Relaxed structures: Fm-3m CaF2(111) on P-3m1 Pr2O3(0001)

1 cell of CaF2(111) on 1 of Pr2O3(0001), with [1-10] along [11-20]; the film is strained by +1.2% and +1.2% in the plane and −1.1% along its normal. The learned potential PET-MAD placed the film on the substrate, for up to three pairs of terminations. DFT then relaxed up to 6 Å on each side of the interface, with the rest of the substrate held and the rest of the film rigid, and the same atoms of each slab alone.

The interface (6 Ca, 12 F, 9 O and 6 Pr atoms), relaxed in r2SCAN+rVV10:
33
Lattice="3.8818 0 0 -1.9409 3.3617 0 0 0 50.4" pbc="T T F"
O -0.001 2.239 7.489
Pr 1.939 1.116 8.146
O 0.003 0.006 9.699
Pr -0.002 2.24 11.213
O 1.943 1.121 11.896
O 0 2.241 13.688
Pr 1.941 1.121 14.337
O 0 0 15.824
Pr 0 2.241 17.311
O 1.941 1.121 17.96
O -0.001 2.241 19.736
Pr 1.94 1.12 20.389
O 1.94 3.359 21.894
Pr -0.002 2.239 23.412
O 1.939 1.118 24.093
F -0.003 2.238 25.827
Ca 1.938 1.117 26.53
F 1.938 3.359 27.291
F 1.937 1.117 28.87
Ca 1.937 3.357 29.632
F -0.004 2.237 30.395
F 1.936 3.357 31.966
Ca -0.005 2.237 32.728
F 1.936 1.116 33.491
F -0.005 2.237 35.064
Ca 1.935 1.116 35.827
F 1.936 3.357 36.59
F 1.936 1.114 38.164
Ca 1.932 3.357 38.931
F -0.004 2.236 39.694
F 1.942 3.357 41.242
Ca -0.002 2.235 42.013
F 1.941 1.118 42.802

The strained slab of Fm-3m CaF2(111) alone (6 Ca and 12 F atoms), relaxed in r2SCAN+rVV10:
18
Lattice="3.8818 0 0 -1.9409 3.3617 0 0 0 30.24" pbc="T T F"
F -0.004 2.232 6.597
Ca 1.935 1.111 7.383
F 1.936 3.353 8.156
F 1.934 1.111 9.702
Ca 1.932 3.352 10.467
F -0.008 2.232 11.233
F 1.931 3.353 12.807
Ca -0.01 2.232 13.57
F 1.931 1.112 14.333
F -0.01 2.232 15.906
Ca 1.931 1.111 16.669
F 1.931 3.353 17.432
F 1.932 1.11 19.006
Ca 1.928 3.352 19.773
F -0.009 2.231 20.536
F 1.937 3.353 22.084
Ca -0.007 2.23 22.855
F 1.937 1.114 23.644
